Relaxed structures from a DFT study of interstitial H near the interface of Al2O3 on 4H-SiC(0001)

They can include metastable forms and reference structures, such as a clean host or a free molecule. Learned potentials proposed many of the starting structures, and made any amorphous part.

A periodic cell (Al50C75H5O81Si75, charge -1), relaxed in r2SCAN:
286
Lattice="11.0974 0 0 -0.4268 11.0892 0 0.2194 0.2714 24.2736" pbc="T T T"
C 8.188 0.769 0.15
C 10.343 3.087 0.224
C 7.32 3.715 0.242
C 4.288 4.422 0.166
C 6.494 6.641 0.201
C 0.466 8.197 0.17
C 5.606 9.592 0.242
C 0.043 0.1 0.312
C 5.188 1.479 0.304
C 3.476 7.504 0.296
C 8.69 8.895 0.284
C 2.65 10.332 0.26
C 2.232 2.298 0.351
C 1.311 5.23 0.396
C 9.471 5.966 0.437
Si 6.499 0.234 0.804
Si 8.624 2.495 0.789
Si 5.605 3.232 0.827
Si 4.756 6.171 0.755
Si 6.905 8.381 0.806
Si 0.934 9.901 0.83
Si 3.486 0.947 0.872
Si 0.471 1.836 0.875
Si 7.737 5.43 0.887
Si 1.737 7.008 0.851
Si 9.011 10.665 0.891
Si 2.651 4.019 0.986
Si 9.939 7.689 0.972
Si 3.931 9.193 0.964
Si 10.719 4.729 1.058
C 6.475 0.276 2.745
C 8.612 2.502 2.741
C 4.751 6.201 2.717
C 6.918 8.408 2.744
C 3.477 1.025 2.782
C 0.5 1.791 2.787
C 5.607 3.244 2.752
C 2.626 4.004 2.845
C 7.74 5.454 2.794
C 1.768 6.959 2.78
C 9.9 7.688 2.845
C 3.918 9.169 2.841
C 0.905 9.909 2.768
C 9.017 10.641 2.795
C 10.728 4.729 2.897
Si 1.768 0.536 3.392
Si 9.878 1.281 3.393
Si 6.899 2.005 3.359
Si 3.914 2.749 3.402
Si 9.005 4.217 3.428
Si 6.025 4.971 3.382
Si 3.06 5.741 3.404
Si 8.176 7.184 3.408
Si 5.2 7.92 3.381
Si 2.195 8.686 3.409
Si 10.309 9.424 3.418
Si 7.315 10.138 3.391
Si 4.345 10.893 3.408
Si 0.92 3.493 3.454
Si 0.077 6.466 3.456
C 1.767 0.538 5.305
C 9.875 1.282 5.307
C 6.888 2.013 5.287
C 3.907 2.757 5.309
C 0.919 3.495 5.342
C 9.015 4.23 5.329
C 6.031 4.978 5.301
C 3.056 5.729 5.316
C 0.07 6.459 5.349
C 8.172 7.193 5.319
C 5.192 7.924 5.305
C 2.195 8.676 5.322
C 10.306 9.419 5.324
C 7.312 10.141 5.307
C 4.334 10.894 5.311
Si 6.463 0.288 5.918
Si 3.477 1.03 5.913
Si 0.486 1.764 5.923
Si 8.586 2.505 5.922
Si 5.614 3.252 5.911
Si 2.632 3.997 5.921
Si 10.729 4.729 5.939
Si 7.739 5.471 5.929
Si 4.762 6.21 5.934
Si 1.778 6.954 5.945
Si 9.878 7.694 5.939
Si 6.889 8.421 5.938
Si 3.911 9.165 5.924
Si 0.916 9.905 5.932
Si 9.018 10.645 5.924
C 6.453 0.286 7.819
C 3.474 1.033 7.806
C 0.483 1.764 7.82
C 8.577 2.508 7.823
C 5.612 3.261 7.816
C 2.626 3.995 7.821
C 10.73 4.728 7.838
C 7.75 5.479 7.83
C 4.759 6.211 7.844
C 1.776 6.947 7.845
C 9.876 7.695 7.835
C 6.882 8.424 7.847
C 3.905 9.17 7.837
C 0.917 9.898 7.834
C 9.014 10.647 7.826
Si 8.146 0.778 8.446
Si 5.182 1.53 8.425
Si 2.2 2.263 8.413
Si 10.287 2.993 8.425
Si 7.314 3.766 8.448
Si 4.329 4.485 8.449
Si 1.346 5.221 8.448
Si 10.727 11.124 8.44
Si 9.457 5.974 8.464
Si 6.471 6.694 8.481
Si 3.483 7.451 8.47
Si 0.486 8.171 8.465
Si 8.589 8.922 8.466
Si 5.608 9.657 8.488
Si 2.622 10.406 8.454
C 8.121 0.777 10.347
C 5.174 1.548 10.305
C 2.196 2.267 10.312
C 10.27 2.982 10.323
C 10.726 11.116 10.347
C 7.313 3.786 10.362
C 4.312 4.479 10.377
C 1.349 5.21 10.366
C 9.485 5.981 10.367
C 6.479 6.679 10.389
C 3.478 7.456 10.38
C 0.494 8.16 10.373
C 8.585 8.929 10.356
C 5.601 9.656 10.423
C 2.617 10.425 10.364
Si 0.486 1.762 10.849
Si 3.482 1.067 10.949
Si 8.539 2.497 10.893
Si 5.616 3.259 10.928
Si 2.603 3.969 10.92
Si 10.734 4.706 10.929
Si 8.991 10.658 10.946
Si 6.408 0.311 11.007
Si 7.805 5.5 11.044
Si 4.761 6.215 10.973
Si 1.779 6.933 10.979
Si 9.871 7.722 11.004
Si 6.889 8.404 11.04
Si 3.885 9.188 11.005
Si 0.917 9.886 10.962
H 0.602 1.816 12.355
O 8.367 2.491 12.544
H 4.685 6.167 12.474
O 6.178 0.46 12.646
O 3.575 1.212 12.624
O 5.578 3.213 12.608
O 10.776 4.499 12.555
O 1.901 6.907 12.644
O 6.935 8.208 12.633
O 0.899 9.72 12.601
O 9.04 10.762 12.576
O 2.551 3.856 12.65
O 8.115 5.565 12.683
O 9.755 7.883 12.663
O 3.741 9.336 12.659
Al 4.009 2.955 13.55
Al 9.189 4.161 13.631
Al 4.228 10.959 13.56
Al 6.883 2.309 13.725
Al 0.772 3.382 13.694
Al 8.135 7.434 13.657
Al 2.051 8.637 13.697
Al 9.556 1.074 13.836
Al 10.144 9.434 13.753
Al 2.648 5.691 13.945
O 10.275 2.692 14.061
O 10.449 11.127 14.413
O 7.937 1.034 14.624
O 4.978 1.879 14.631
O 7.646 3.751 14.597
O 2.682 10.335 14.603
O 1.71 1.955 14.737
O 3.936 4.481 14.662
O 1.265 4.819 14.69
O 2.974 7.293 14.73
O 8.687 8.892 14.678
O 0.492 8.817 14.781
Al 1.029 11.125 14.891
O 9.711 5.269 14.976
O 5.174 10.456 15.136
O 7.549 6.816 15.265
H 1.135 2.213 15.541
Al 7.825 5.124 15.759
Al 6.678 11.198 15.842
Al 0.121 5.508 15.883
Al 3.865 9.656 16.115
Al 4.707 1.425 16.318
Al 8.089 8.401 16.327
Al 4.41 4.436 16.41
Al 2.89 7.255 16.508
O 10.906 2.325 16.637
O 1.011 6.902 16.568
Al 0.39 8.63 16.633
O 0.615 10.737 16.603
O 6.19 4.375 16.715
O 4.56 8.082 16.839
O 2.32 8.945 16.831
O 6.361 1.418 16.871
O 7.381 10.06 16.957
O 3.464 11.153 17.033
O 3.983 2.824 17.14
O 9.71 8.492 17.146
O 3.241 5.59 17.19
O 8.8 5.068 17.282
O 0.307 4.719 17.493
Al 0.22 0.959 17.568
Al 10.003 3.531 17.631
Al 6.853 2.955 17.683
O 7.217 7.512 17.802
Al 1.923 10.49 17.893
O 8.505 2.561 17.958
Al 1.803 5.269 18.31
O 1.847 1.128 18.367
Al 8.539 6.442 18.39
Al 5.42 7.832 18.416
Al 3.213 2.196 18.646
O 0.619 9.028 18.574
O 9.689 11.275 18.572
Al 7.167 10.336 18.774
Al 9.955 8.992 18.99
O 5.576 9.602 18.996
O 2.286 3.68 19.115
O 10.447 2.853 19.27
O 6.184 3.401 19.332
Al 9.175 1.499 19.421
O 9.778 7.197 19.396
O 2.623 10.052 19.425
O 4.55 1.182 19.53
O 5.501 6.277 19.499
O 7.375 0.861 19.573
O 1.624 6.48 19.608
O 3.757 7.912 19.597
Al 1.984 8.353 19.716
O 8.319 9.381 19.686
O 8.186 5.394 19.78
Al 4.237 10.437 19.835
Al 0.837 3.177 20.049
Al 6.539 4.996 20.007
Al 5.954 2.009 20.445
Al 4.414 6.895 20.84
Al 9.389 6.241 20.928
O 1.289 1.806 20.961
O 10.451 9.625 21.09
O 9.653 1.033 21.155
O 0.619 4.466 21.157
Al 1.467 6.087 21.438
Al 0.318 0.314 21.542
O 4.37 2.673 21.517
O 1.753 8.364 21.544
Al 8.578 9.202 21.48
O 3.394 5.61 21.586
O 4.345 10.277 21.613
O 8.231 7.391 21.669
O 7.218 2.287 21.816
O 6.469 5.07 21.821
O 10.873 6.821 21.784
O 5.666 7.819 21.752
Al 2.819 1.599 21.865
O 7.214 10.288 22.01
O 1.796 11.024 21.967
O 9.224 4.663 22.064
Al 8.34 0.864 22.381
Al 0.051 8.47 22.442
Al 6.837 6.762 22.519
Al 7.67 3.895 22.56
Al 3.903 4.144 22.575
Al 5.641 9.488 22.551
Al 2.797 9.698 22.589
Al 10.864 4.295 22.732
O 11.044 0.528 23.206
O 2.603 2.83 23.154
O 1.257 5.329 23.236
O 3.704 8.228 23.179
O 9.367 9.088 23.154
H 5.399 1.742 23.481
H 9.736 6.295 23.623

A periodic cell (Al50C75H5O81Si75, charge +1), relaxed in HSE06:
286
Lattice="11.0974 0 0 -0.4268 11.0892 0 0.2194 0.2714 24.2736" pbc="T T T"
C 8.166 0.786 0.132
C 10.315 3.067 0.225
C 7.304 3.735 0.22
C 4.272 4.426 0.184
C 6.474 6.645 0.234
C 0.429 8.194 0.217
C 5.576 9.616 0.189
C 0.048 0.078 0.294
C 5.164 1.506 0.324
C 3.419 7.501 0.275
C 8.673 8.901 0.253
C 2.578 10.465 0.282
C 2.205 2.324 0.376
C 1.28 5.219 0.365
C 9.45 5.966 0.431
Si 6.474 0.254 0.814
Si 8.596 2.509 0.8
Si 4.729 6.179 0.775
Si 6.886 8.39 0.797
Si 0.45 1.828 0.888
Si 5.598 3.258 0.852
Si 7.721 5.438 0.911
Si 1.695 6.999 0.871
Si 3.911 9.195 0.908
Si 0.865 9.887 0.893
Si 8.992 10.669 0.862
Si 3.481 1.06 0.991
Si 2.625 4.042 1.006
Si 9.904 7.687 0.996
Si 10.696 4.727 1.056
C 6.461 0.286 2.731
C 8.593 2.511 2.729
C 4.728 6.215 2.71
C 6.9 8.429 2.716
C 3.465 1.048 2.833
C 0.484 1.793 2.781
C 5.596 3.26 2.755
C 7.725 5.461 2.794
C 1.743 6.956 2.776
C 9.874 7.696 2.848
C 3.882 9.193 2.78
C 0.907 9.914 2.782
C 9.015 10.656 2.758
C 2.61 4.015 2.851
C 10.711 4.731 2.886
Si 1.749 0.548 3.421
Si 9.862 1.292 3.395
Si 6.885 2.018 3.367
Si 3.906 2.779 3.437
Si 8.99 4.224 3.433
Si 6.011 4.987 3.39
Si 3.04 5.75 3.418
Si 8.153 7.195 3.409
Si 5.179 7.939 3.36
Si 2.18 8.68 3.413
Si 10.293 9.431 3.421
Si 7.309 10.152 3.379
Si 4.337 10.9 3.416
Si 0.903 3.501 3.462
Si 0.054 6.468 3.462
C 1.755 0.548 5.31
C 9.867 1.292 5.295
C 6.878 2.021 5.276
C 3.898 2.77 5.319
C 0.908 3.501 5.337
C 9.003 4.237 5.318
C 6.016 4.99 5.288
C 3.041 5.735 5.311
C 0.054 6.464 5.337
C 8.154 7.204 5.3
C 5.173 7.942 5.271
C 2.185 8.68 5.307
C 10.296 9.431 5.308
C 7.306 10.154 5.28
C 4.322 10.899 5.302
Si 6.455 0.296 5.911
Si 3.466 1.041 5.925
Si 0.476 1.776 5.936
Si 8.578 2.513 5.921
Si 5.61 3.263 5.915
Si 2.618 4.005 5.935
Si 10.716 4.734 5.942
Si 7.726 5.48 5.918
Si 4.748 6.225 5.922
Si 1.762 6.958 5.944
Si 9.864 7.703 5.925
Si 6.874 8.434 5.916
Si 3.895 9.172 5.922
Si 0.907 9.911 5.932
Si 9.009 10.656 5.916
C 6.444 0.292 7.799
C 3.466 1.044 7.811
C 0.482 1.774 7.821
C 8.575 2.514 7.811
C 5.615 3.267 7.804
C 2.618 4.002 7.821
C 10.72 4.734 7.825
C 7.739 5.487 7.8
C 4.751 6.225 7.815
C 1.761 6.951 7.83
C 9.867 7.706 7.804
C 6.871 8.434 7.808
C 3.889 9.175 7.821
C 0.912 9.904 7.819
C 9.008 10.656 7.803
Si 8.139 0.786 8.429
Si 5.178 1.538 8.42
Si 2.194 2.276 8.443
Si 10.285 3 8.431
Si 7.319 3.777 8.438
Si 4.33 4.497 8.43
Si 9.443 5.987 8.437
Si 0.476 8.178 8.449
Si 8.578 8.928 8.431
Si 10.724 11.131 8.431
Si 1.333 5.224 8.451
Si 6.464 6.706 8.45
Si 3.467 7.451 8.452
Si 5.597 9.659 8.458
Si 2.613 10.416 8.454
C 8.112 0.777 10.325
C 5.178 1.554 10.298
C 10.271 2.987 10.316
C 7.335 3.799 10.349
C 4.334 4.49 10.326
C 9.464 6.004 10.311
C 6.474 6.696 10.342
C 0.485 8.168 10.349
C 8.571 8.933 10.312
C 10.726 11.117 10.318
C 2.197 2.286 10.357
C 1.333 5.208 10.357
C 3.458 7.446 10.354
C 5.584 9.649 10.372
C 2.612 10.434 10.369
Si 0.474 1.764 10.892
Si 8.551 2.497 10.875
Si 5.639 3.273 10.885
Si 2.631 4.01 10.932
Si 10.697 4.729 10.931
Si 4.767 6.219 10.937
Si 8.991 10.653 10.881
Si 6.398 0.291 10.976
Si 3.489 1.084 10.965
Si 7.8 5.533 11.019
Si 1.753 6.921 10.956
Si 9.858 7.725 10.954
Si 6.876 8.414 10.992
Si 3.874 9.168 10.957
Si 0.906 9.887 10.951
H 0.499 1.712 12.37
H 4.735 6.189 12.43
O 8.408 2.423 12.537
O 10.605 4.681 12.517
O 9.047 10.726 12.522
O 6.153 0.336 12.608
O 5.665 3.231 12.564
O 2.8 4.042 12.62
O 1.836 6.878 12.626
O 9.74 7.906 12.616
O 6.913 8.256 12.592
O 3.725 9.263 12.623
O 0.885 9.69 12.604
O 3.63 1.21 12.655
O 8.048 5.662 12.665
Al 4.123 3.017 13.499
Al 4.218 10.866 13.467
Al 9.31 4.189 13.603
Al 8.115 7.42 13.557
Al 2.06 8.504 13.628
Al 10.092 9.466 13.648
Al 9.52 1.074 13.688
Al 6.92 2.386 13.749
Al 2.534 5.445 13.912
O 10.261 2.651 14.078
O 10.427 11.157 14.38
O 7.95 1.041 14.588
O 5.152 2.028 14.635
O 7.734 3.795 14.581
O 8.68 8.909 14.621
O 2.716 10.175 14.605
O 3.932 4.432 14.716
O 2.857 7.11 14.718
O 0.479 8.906 14.808
Al 0.963 10.799 14.899
O 1.878 1.628 14.982
O 1.254 4.537 14.968
O 9.775 5.225 15.049
Al 0.541 2.867 15.058
O 7.633 6.814 15.233
O 5.119 10.585 15.192
Al 7.964 5.14 15.731
H 2.43 1.796 15.756
Al 6.729 11.196 15.791
Al 0.131 5.501 15.997
Al 3.798 9.652 16.087
Al 4.845 1.339 16.229
Al 8.135 8.377 16.228
Al 4.438 4.39 16.405
Al 2.827 7.186 16.477
O 10.895 2.416 16.631
O 0.957 6.917 16.59
Al 0.344 8.624 16.66
O 0.521 10.704 16.669
O 6.216 4.368 16.775
O 4.505 8.04 16.823
O 2.283 8.915 16.849
O 6.462 1.408 16.913
O 7.365 10.01 16.9
O 3.995 2.734 17.049
O 3.43 11.173 17.014
O 3.244 5.543 17.248
O 9.681 8.441 17.17
O 8.9 5.089 17.319
Al 0.182 1.001 17.636
O 0.36 4.717 17.65
Al 6.862 2.975 17.74
O 7.264 7.446 17.703
Al 10.035 3.602 17.789
Al 1.888 10.465 17.87
O 8.535 2.682 18.176
Al 5.608 7.794 18.212
O 1.839 1.129 18.366
Al 1.902 5.165 18.433
Al 8.625 6.502 18.37
Al 3.303 2.103 18.563
O 0.564 9.058 18.629
O 9.604 11.218 18.552
Al 7.125 10.315 18.695
O 5.531 9.499 18.879
Al 9.88 9.076 19.017
O 10.695 2.549 19.189
O 2.408 3.551 19.198
O 2.679 10.013 19.349
Al 9.132 1.457 19.435
O 6.133 3.473 19.375
O 9.812 7.24 19.436
O 4.61 1.189 19.467
O 5.341 6.476 19.524
O 7.366 0.813 19.557
O 8.163 9.281 19.626
O 1.702 6.436 19.686
Al 4.297 10.464 19.692
O 8.113 5.522 19.762
Al 1.773 8.426 19.852
Al 6.455 5.134 19.962
Al 1.044 2.823 20.118
Al 5.903 2.058 20.476
O 3.376 8.148 20.61
Al 9.421 6.288 20.937
O 10.189 9.715 20.938
O 1.526 1.355 21.052
Al 4.412 6.906 21.084
O 9.617 1.179 21.216
O 0.674 4.168 21.18
Al 1.501 5.804 21.434
Al 8.51 9.185 21.427
O 4.503 10.333 21.45
Al 11.148 0.263 21.508
O 1.355 9.09 21.531
O 4.412 2.547 21.613
O 3.416 5.471 21.61
O 11.023 6.839 21.736
O 8.276 7.396 21.726
O 7.201 2.343 21.794
O 6.441 5.152 21.792
O 5.726 7.884 21.863
O 9.246 4.689 22.009
O 7.266 10.365 21.977
Al 3.016 9.332 22.061
Al 2.982 1.435 22.15
Al 8.254 0.948 22.398
Al 7.654 3.961 22.529
Al 5.749 9.602 22.5
Al 3.935 4.064 22.631
Al 6.877 6.788 22.584
Al -0.004 8.507 22.555
Al 10.838 4.202 22.738
O 3.521 8.039 23.133
O 9.366 9.142 23.127
O 2.751 10.954 23.056
O 0.382 0.343 23.155
O 2.605 2.812 23.194
O 1.223 5.25 23.224
H 5.359 1.772 23.504
H 9.719 6.283 23.617

A periodic cell (Al50C75H5O81Si75, net moment 1 μB), relaxed in HSE06:
286
Lattice="11.0974 0 0 -0.4268 11.0892 0 0.2194 0.2714 24.2736" pbc="T T T"
C 8.17 0.788 0.131
C 10.319 3.073 0.229
C 7.307 3.738 0.222
C 4.275 4.43 0.187
C 6.478 6.648 0.234
C 0.429 8.2 0.213
C 5.579 9.618 0.192
C 0.049 0.081 0.295
C 5.167 1.51 0.327
C 3.422 7.508 0.284
C 8.671 8.904 0.26
C 2.581 10.471 0.28
C 2.208 2.329 0.378
C 1.283 5.227 0.37
C 9.453 5.97 0.434
Si 6.477 0.257 0.814
Si 8.6 2.512 0.801
Si 4.732 6.183 0.777
Si 6.887 8.393 0.802
Si 0.452 1.832 0.889
Si 5.601 3.262 0.854
Si 7.724 5.441 0.912
Si 1.696 7.007 0.873
Si 3.913 9.202 0.912
Si 0.867 9.891 0.891
Si 8.993 10.672 0.864
Si 3.483 1.064 0.993
Si 2.628 4.048 1.008
Si 9.907 7.692 0.996
Si 10.7 4.732 1.06
C 6.463 0.29 2.732
C 8.595 2.515 2.731
C 4.73 6.219 2.713
C 6.901 8.432 2.721
C 3.467 1.052 2.835
C 0.486 1.797 2.783
C 5.598 3.264 2.758
C 7.727 5.465 2.796
C 1.745 6.961 2.779
C 9.876 7.7 2.85
C 3.885 9.199 2.785
C 0.909 9.919 2.782
C 9.017 10.661 2.762
C 2.612 4.019 2.854
C 10.713 4.735 2.89
Si 1.751 0.552 3.424
Si 9.864 1.297 3.399
Si 6.887 2.022 3.371
Si 3.908 2.784 3.44
Si 8.991 4.228 3.438
Si 6.013 4.991 3.394
Si 3.041 5.754 3.421
Si 8.155 7.198 3.413
Si 5.18 7.943 3.364
Si 2.182 8.685 3.416
Si 10.294 9.435 3.423
Si 7.311 10.156 3.383
Si 4.339 10.905 3.419
Si 0.905 3.505 3.466
Si 0.056 6.473 3.466
C 1.757 0.552 5.311
C 9.867 1.298 5.298
C 6.88 2.027 5.278
C 3.899 2.775 5.322
C 0.909 3.506 5.34
C 9.004 4.241 5.322
C 6.017 4.994 5.291
C 3.042 5.739 5.313
C 0.055 6.469 5.34
C 8.155 7.207 5.303
C 5.174 7.945 5.273
C 2.186 8.683 5.308
C 10.296 9.436 5.309
C 7.307 10.159 5.282
C 4.324 10.903 5.305
Si 6.458 0.302 5.917
Si 3.467 1.045 5.929
Si 0.478 1.78 5.941
Si 8.578 2.519 5.93
Si 5.611 3.268 5.923
Si 2.619 4.01 5.942
Si 10.717 4.739 5.948
Si 7.726 5.483 5.927
Si 4.749 6.228 5.928
Si 1.762 6.962 5.949
Si 9.864 7.708 5.931
Si 6.876 8.439 5.921
Si 3.897 9.176 5.925
Si 0.908 9.915 5.935
Si 9.01 10.661 5.922
C 6.448 0.299 7.801
C 3.467 1.048 7.811
C 0.483 1.779 7.823
C 8.574 2.521 7.817
C 5.615 3.272 7.809
C 2.619 4.006 7.826
C 10.72 4.739 7.829
C 7.737 5.49 7.807
C 4.75 6.228 7.816
C 1.761 6.953 7.832
C 9.866 7.71 7.807
C 6.873 8.44 7.808
C 3.891 9.178 7.819
C 0.912 9.907 7.818
C 9.008 10.663 7.806
Si 8.142 0.792 8.441
Si 5.18 1.543 8.426
Si 10.285 3.005 8.438
Si 4.331 4.5 8.441
Si 9.441 5.991 8.445
Si 8.579 8.935 8.439
Si 10.725 11.135 8.436
Si 2.195 2.28 8.45
Si 7.316 3.782 8.457
Si 1.332 5.228 8.463
Si 6.462 6.714 8.456
Si 3.467 7.454 8.457
Si 0.476 8.181 8.454
Si 5.598 9.666 8.46
Si 2.613 10.417 8.454
C 8.118 0.786 10.335
C 5.18 1.557 10.297
C 10.272 2.99 10.316
C 4.333 4.494 10.334
C 9.458 6.008 10.315
C 6.468 6.709 10.339
C 0.485 8.169 10.347
C 8.573 8.943 10.316
C 10.73 11.121 10.317
C 2.201 2.286 10.36
C 7.327 3.804 10.372
C 1.33 5.21 10.369
C 3.457 7.449 10.353
C 5.586 9.659 10.365
C 2.612 10.431 10.359
Si 0.475 1.767 10.9
Si 8.556 2.507 10.897
Si 5.628 3.272 10.919
Si 2.631 4.01 10.948
Si 10.687 4.731 10.94
Si 4.766 6.226 10.943
Si 8.999 10.661 10.904
Si 6.404 0.298 10.98
Si 3.493 1.074 10.961
Si 7.788 5.551 11.034
Si 1.754 6.927 10.968
Si 9.858 7.73 10.961
Si 6.876 8.426 10.996
Si 3.878 9.171 10.957
Si 0.909 9.887 10.952
H 0.498 1.719 12.374
H 4.736 6.199 12.433
O 10.568 4.67 12.521
O 9.076 10.74 12.537
O 6.173 0.345 12.609
O 3.641 1.17 12.638
O 8.436 2.44 12.558
O 5.621 3.201 12.591
O 2.794 4.03 12.628
O 1.839 6.884 12.63
O 9.748 7.909 12.614
O 6.913 8.292 12.594
O 3.752 9.264 12.61
O 0.891 9.691 12.596
O 7.998 5.721 12.662
Al 4.241 10.839 13.475
Al 4.038 2.922 13.553
Al 8.111 7.431 13.554
Al 9.564 1.054 13.742
Al 9.363 4.109 13.665
Al 2.021 8.501 13.668
Al 10.155 9.447 13.685
Al 6.913 2.37 13.751
Al 2.551 5.431 13.929
O 10.327 2.624 14.129
O 10.46 11.121 14.415
O 7.961 1.032 14.596
O 5.152 1.976 14.642
O 7.744 3.779 14.582
O 8.698 8.906 14.617
O 2.726 10.145 14.601
O 3.929 4.397 14.739
O 2.879 7.092 14.725
O 0.485 8.811 14.779
O 1.999 1.652 14.866
O 1.245 4.567 14.927
Al 1.07 11.021 14.877
Al 0.697 2.798 15.063
O 9.763 5.228 15.055
O 7.629 6.823 15.239
O 5.143 10.505 15.155
Al 7.951 5.14 15.727
Al 6.705 11.184 15.779
Al 0.136 5.495 15.977
Al 3.816 9.629 16.072
Al 4.78 1.36 16.243
Al 8.153 8.381 16.222
Al 4.458 4.396 16.419
Al 2.839 7.171 16.482
O 10.908 2.384 16.633
O 0.972 6.899 16.61
Al 0.375 8.628 16.607
O 0.576 10.684 16.636
H 2.046 3.188 16.661
O 6.248 4.391 16.757
O 4.527 8.02 16.827
O 6.434 1.38 16.896
O 2.306 8.892 16.851
O 7.37 10.01 16.898
O 3.469 11.135 17.034
O 4.141 2.768 17.17
O 9.707 8.46 17.155
O 8.89 5.073 17.321
O 3.262 5.542 17.266
Al 0.226 0.958 17.58
O 0.342 4.714 17.638
Al 6.845 2.954 17.705
O 7.29 7.449 17.716
Al 10.031 3.576 17.76
Al 1.918 10.449 17.863
O 8.524 2.647 18.124
Al 5.628 7.787 18.205
O 1.848 1.105 18.389
Al 1.887 5.16 18.412
Al 8.639 6.48 18.365
Al 3.294 2.108 18.579
O 0.58 9.065 18.631
O 9.65 11.227 18.551
Al 7.13 10.315 18.686
O 5.55 9.485 18.894
Al 9.898 9.07 18.981
O 10.649 2.607 19.23
O 2.392 3.553 19.215
Al 9.149 1.463 19.41
O 6.159 3.465 19.371
O 9.817 7.241 19.426
O 2.701 9.99 19.35
O 4.605 1.181 19.497
O 5.362 6.464 19.52
O 7.373 0.81 19.559
O 8.193 9.305 19.62
O 1.699 6.426 19.682
Al 4.31 10.462 19.685
O 8.132 5.515 19.771
Al 1.781 8.42 19.844
Al 6.475 5.121 19.954
Al 1.022 2.831 20.12
Al 5.92 2.052 20.464
O 3.375 8.123 20.621
Al 9.43 6.293 20.93
O 10.207 9.699 20.972
O 1.519 1.365 21.06
Al 4.428 6.889 21.066
O 9.617 1.161 21.21
O 0.682 4.173 21.199
Al 1.507 5.807 21.428
Al 8.516 9.188 21.419
O 4.508 10.317 21.448
Al 11.153 0.263 21.506
O 1.369 9.089 21.529
O 4.423 2.554 21.62
O 3.425 5.469 21.613
O 11.025 6.843 21.735
O 8.28 7.399 21.719
O 7.207 2.34 21.798
O 6.449 5.147 21.79
O 5.728 7.873 21.864
O 9.249 4.696 22.022
O 7.265 10.358 21.978
Al 2.989 1.441 22.142
Al 3.026 9.326 22.054
Al 8.258 0.941 22.389
Al 7.66 3.958 22.529
Al -0.01 8.527 22.534
Al 5.75 9.591 22.501
Al 3.942 4.064 22.63
Al 6.887 6.784 22.58
Al 10.843 4.215 22.744
O 3.533 8.055 23.147
O 9.355 9.139 23.137
O 2.759 10.961 23.054
O 0.379 0.338 23.157
O 2.611 2.814 23.197
O 1.227 5.262 23.231
H 5.362 1.777 23.507
H 9.724 6.289 23.62
